Relaxed structures from a DFT study of an interstitial N2 molecule in amorphous InGaZnO4 of low density (5.24 g/cm³)

They can include metastable forms and reference structures, such as a clean host or a free molecule. Learned potentials proposed many of the starting structures, and made any amorphous part.

A periodic cell (Ga24In24N2O96Zn24), relaxed in r2SCAN:
170
Lattice="13.4297 0 0 0 13.4297 0 0 0 13.4297" pbc="T T T"
In 11.52 0.275 0.034
In 7.835 5.215 0.032
Zn 4.325 5.966 0.089
O 4.169 2.155 0.164
O 8.924 9.753 0.222
O 5.44 10.103 0.25
O 7.02 1.832 0.375
O 12.496 2.414 0.761
O 11.429 7.935 0.785
O 9.975 1.564 0.969
Ga 9.63 11.254 1.134
O 1.962 0.081 1.277
O 8.593 6.486 1.445
O 1.832 2.996 1.454
In 9.59 8.239 1.619
O 3.535 5.255 1.652
Ga 4.809 10.911 1.698
O 5.078 12.826 1.668
O 8.036 3.882 1.768
In 13.282 8.088 1.787
O 12.468 13.164 1.781
In 0.512 1.323 2.073
Ga 6.771 2.622 2.075
Ga 3.559 3.437 2.083
O 8.581 12.255 2.226
In 11.123 2.837 2.331
O 3.126 10.701 2.256
O 10.713 10.428 2.373
Zn 9.31 0.533 2.483
O 1.736 7.727 2.551
Zn 2.919 12.625 2.611
O 5.159 2.916 2.844
Zn 12.41 11.526 2.849
Zn 8.881 5.18 2.914
O 6.227 10.702 2.871
O 10.794 4.715 3.018
O 0.05 9.857 3.011
O 7.551 1.26 3.052
In 6.649 12.779 3.056
In 2.414 5.951 3.315
Zn 2.086 9.496 3.305
O 12.098 7.305 3.421
O 8.747 8.531 3.486
O 12.729 2.268 3.644
O 0.448 4.964 3.659
O 1.728 1.526 3.9
O 10.158 1.507 3.93
O 2.959 3.91 3.894
Ga 12.125 5.549 3.992
Zn 9.693 10.234 3.988
Ga 1.165 3.289 4.237
Ga 6.649 9.768 4.347
O 3.128 12.588 4.47
O 12.16 12.624 4.537
O 8.051 5.535 4.633
O 6.241 8.012 4.556
Ga 11.796 0.985 4.698
Ga 7.982 7.351 4.715
Zn 4.643 3.23 4.849
In 12.701 8.718 4.803
Zn 8.2 1.324 4.927
O 3.409 6.542 5.023
O 8.135 10.665 5.128
O 6.674 13.166 5.096
O 2.942 9.354 5.155
Ga 2.652 0.717 5.283
Zn 4.499 8.135 5.414
O 11.032 9.841 5.392
O 6.704 2.568 5.541
Zn 3.66 11.151 5.55
O 5.506 10.476 5.695
O 4.213 1.55 5.766
O 11.863 5.552 5.83
O 0.364 10.209 5.866
O 1.025 3.616 6.037
O 0.58 7.535 6.017
Ga 6.85 11.658 6.25
In 7.524 4.287 6.26
O 8.707 7.92 6.292
In 12.214 11.504 6.288
Ga 5.851 1.031 6.46
O 11.846 1.427 6.498
Ga 1.637 9.036 6.466
O 4.788 4.394 6.578
O 1.543 0.704 6.737
O 8.609 0.75 6.7
In 0.355 5.52 6.691
Ga 3.604 5.804 6.672
In 9.485 9.832 6.89
O 9.398 3.712 6.979
Zn 10.046 1.933 7.195
In 0.204 2.255 7.334
Zn 10.959 4.679 7.326
O 4.573 7.364 7.33
O 3.091 11.613 7.429
O 10.419 11.668 7.383
O 5.876 12.769 7.421
O 7.191 5.64 7.801
O 2.154 5.7 7.798
O 7.841 10.942 7.797
O 12.707 4.085 8.115
In 8.9 6.905 8.072
O 13.071 11.978 8.104
O 5.814 1.808 8.224
Zn 4.914 3.474 8.243
O 2.097 8.904 8.213
In 8.905 12.819 8.21
Ga 4.674 11.707 8.298
In 1.533 12.735 8.285
Ga 5.99 6.911 8.366
O 10.084 8.64 8.521
Zn 12.017 0.005 8.594
O 5.288 10.066 8.839
O 10.362 0.825 8.927
Zn 1.384 7.221 8.851
O 0.167 1.137 9.081
O 13.023 6.694 9.099
O 7.386 7.991 9.074
O 10.238 5.741 9.162
In 3.777 8.736 9.423
In 7.245 10.032 9.639
Ga 5.916 0.699 9.684
In 11.354 7.707 9.745
O 4.609 12.747 9.828
O 7.534 13.206 9.764
O 4.492 4.053 9.945
O 5.149 7.004 10.034
In 12.645 4.846 10.057
Zn 3.646 5.69 10.442
O 2.48 7.27 10.45
O 1.777 12.606 10.368
Zn 10.562 1.69 10.6
O 11.043 3.592 10.782
O 8.793 11.02 10.785
Zn 0.638 0.766 10.909
Zn 6.934 7.23 10.985
Ga 9.826 5.061 11.101
O 3.583 10.151 11.14
Ga 3.373 12.037 11.051
O 5.775 1.524 11.313
O 11.486 8.966 11.418
Ga 8.321 12.766 11.396
O 11.398 6.215 11.468
O 6.474 9.109 11.51
O 8.417 6.215 11.573
O 12.187 1.043 11.663
O 9.227 0.905 11.816
O 0.153 4.256 11.779
In 4.93 3.355 11.897
Zn 10.2 10.276 11.923
O 1.695 1.724 12.172
O 3.243 4.814 12.208
Zn 2.032 7.56 12.31
Ga 4.708 9.212 12.297
Zn 12.281 2.962 12.354
O 9.057 3.815 12.465
Ga 12.038 7.585 12.552
O 3.801 12.875 12.609
O 7.122 12.318 12.688
N 0.271 11.537 12.828
In 1.716 3.687 12.944
O 5.891 4.985 12.859
O 3.847 7.736 12.902
Zn 7.218 10.369 12.95
Ga 8.702 2.133 13.119
O 0.365 7.576 13.133
O 10.44 11.94 13.06
In 5.671 0.341 13.159
N 0.847 10.665 13.151
Ga 2.822 0.863 13.314

A periodic cell (Ga24In24N2O96Zn24), relaxed in HSE06:
170
Lattice="13.4297 0 0 0 13.4297 0 0 0 13.4297" pbc="T T T"
In 7.806 5.19 0.018
In 11.536 0.267 0.05
O 4.21 2.096 0.086
Zn 4.314 5.959 0.106
O 8.915 9.77 0.238
O 5.457 10.068 0.263
O 7.039 1.799 0.392
O 12.529 2.438 0.786
O 11.399 7.94 0.803
O 10.006 1.588 0.95
Ga 9.629 11.265 1.146
O 1.985 0.101 1.287
O 1.881 2.997 1.427
O 8.569 6.469 1.41
In 9.535 8.219 1.574
O 3.541 5.299 1.702
Ga 4.834 10.904 1.695
O 5.094 12.812 1.664
O 7.986 3.893 1.761
In 13.253 8.1 1.8
O 12.506 13.182 1.777
In 0.54 1.338 2.074
Ga 6.745 2.618 2.067
Ga 3.537 3.497 2.144
O 8.556 12.311 2.158
In 11.158 2.834 2.341
O 3.155 10.692 2.259
O 10.707 10.488 2.401
Zn 9.286 0.584 2.456
O 1.703 7.729 2.551
Zn 2.941 12.612 2.603
O 5.136 2.927 2.838
Zn 8.873 5.17 2.892
O 6.244 10.708 2.877
Zn 12.405 11.546 2.861
O 10.793 4.701 3.019
O 0.038 9.854 3.018
In 6.661 12.783 3.043
O 7.532 1.278 3.064
In 2.382 5.976 3.333
Zn 2.082 9.498 3.29
O 12.117 7.3 3.439
O 8.786 8.485 3.47
O 12.744 2.26 3.651
O 0.438 4.959 3.658
O 1.73 1.549 3.906
O 10.178 1.506 3.912
O 2.937 3.937 3.924
Ga 12.116 5.545 3.997
Zn 9.71 10.174 4.003
Ga 1.15 3.296 4.258
Ga 6.636 9.778 4.357
O 3.071 12.578 4.476
O 8.063 5.536 4.63
O 6.256 8.021 4.556
O 12.171 12.628 4.563
Ga 11.801 0.986 4.703
Ga 7.992 7.351 4.718
In 12.706 8.711 4.812
Zn 8.191 1.316 4.932
Zn 4.632 3.24 4.871
O 3.386 6.544 5.027
O 8.138 10.639 5.13
O 6.69 13.159 5.084
O 2.937 9.348 5.156
Ga 2.645 0.72 5.28
Zn 4.497 8.118 5.401
O 11.04 9.818 5.416
O 6.72 2.577 5.577
Zn 3.646 11.15 5.551
O 4.228 1.528 5.722
O 5.504 10.494 5.69
O 11.868 5.543 5.835
O 0.355 10.188 5.879
O 0.568 7.53 6.03
O 1 3.626 6.051
Ga 6.863 11.657 6.24
In 7.579 4.285 6.254
O 8.724 7.913 6.294
In 12.215 11.486 6.291
Ga 5.844 1.028 6.454
O 11.866 1.446 6.497
Ga 1.638 9.022 6.467
O 4.729 4.381 6.596
O 8.66 0.718 6.678
In 0.346 5.521 6.699
Ga 3.582 5.807 6.675
O 1.584 0.747 6.769
In 9.493 9.821 6.904
O 9.421 3.706 6.994
Zn 10.06 1.922 7.204
In 0.208 2.266 7.349
Zn 10.973 4.687 7.347
O 4.58 7.348 7.308
O 3.1 11.625 7.434
O 10.437 11.638 7.405
O 5.883 12.766 7.402
O 7.196 5.646 7.77
O 2.131 5.717 7.796
O 7.851 10.941 7.794
O 12.72 4.103 8.143
In 8.891 6.912 8.078
O 13.094 11.999 8.074
O 5.785 1.795 8.214
O 2.115 8.892 8.208
In 8.928 12.809 8.197
Zn 4.878 3.455 8.253
Ga 5.987 6.902 8.347
Ga 4.687 11.708 8.288
In 1.546 12.743 8.271
O 10.079 8.629 8.53
Zn 12.032 0.011 8.59
O 5.285 10.066 8.841
O 10.371 0.811 8.935
Zn 1.375 7.227 8.872
O 0.162 1.152 9.083
O 7.375 7.989 9.062
O 10.225 5.758 9.167
O 13.015 6.709 9.166
In 3.775 8.739 9.43
In 7.238 10.025 9.625
Ga 5.928 0.698 9.671
O 7.552 13.217 9.727
In 11.337 7.706 9.763
O 4.629 12.74 9.821
O 4.466 4.045 9.955
O 5.141 7.003 10.007
In 12.633 4.854 10.082
O 1.798 12.613 10.341
Zn 3.646 5.696 10.471
O 2.481 7.285 10.463
Zn 10.56 1.684 10.61
O 11.034 3.6 10.793
O 8.765 11.018 10.79
Zn 0.642 0.766 10.902
Zn 6.925 7.234 10.971
Ga 3.386 12.033 11.035
Ga 9.815 5.062 11.112
O 3.597 10.147 11.136
O 5.819 1.533 11.29
O 11.461 8.964 11.424
Ga 8.291 12.775 11.369
O 11.374 6.222 11.491
O 6.464 9.107 11.496
O 8.388 6.191 11.565
O 12.182 1.047 11.69
O 9.214 0.893 11.812
O 0.153 4.249 11.782
In 4.931 3.342 11.88
Zn 10.204 10.309 11.92
O 1.691 1.71 12.177
O 3.24 4.801 12.229
Zn 2.014 7.595 12.319
Ga 4.708 9.206 12.304
Zn 12.278 2.963 12.373
O 9.035 3.806 12.459
Ga 12.014 7.597 12.569
O 7.084 12.319 12.641
O 3.803 12.858 12.595
N 0.28 11.487 12.783
In 1.719 3.665 12.923
O 5.871 4.966 12.856
O 3.839 7.734 12.9
Zn 7.214 10.379 12.926
In 5.665 0.352 13.137
Ga 8.703 2.122 13.113
O 0.338 7.615 13.148
N 0.921 10.652 13.059
O 10.469 11.936 13.084
Ga 2.832 0.848 13.303
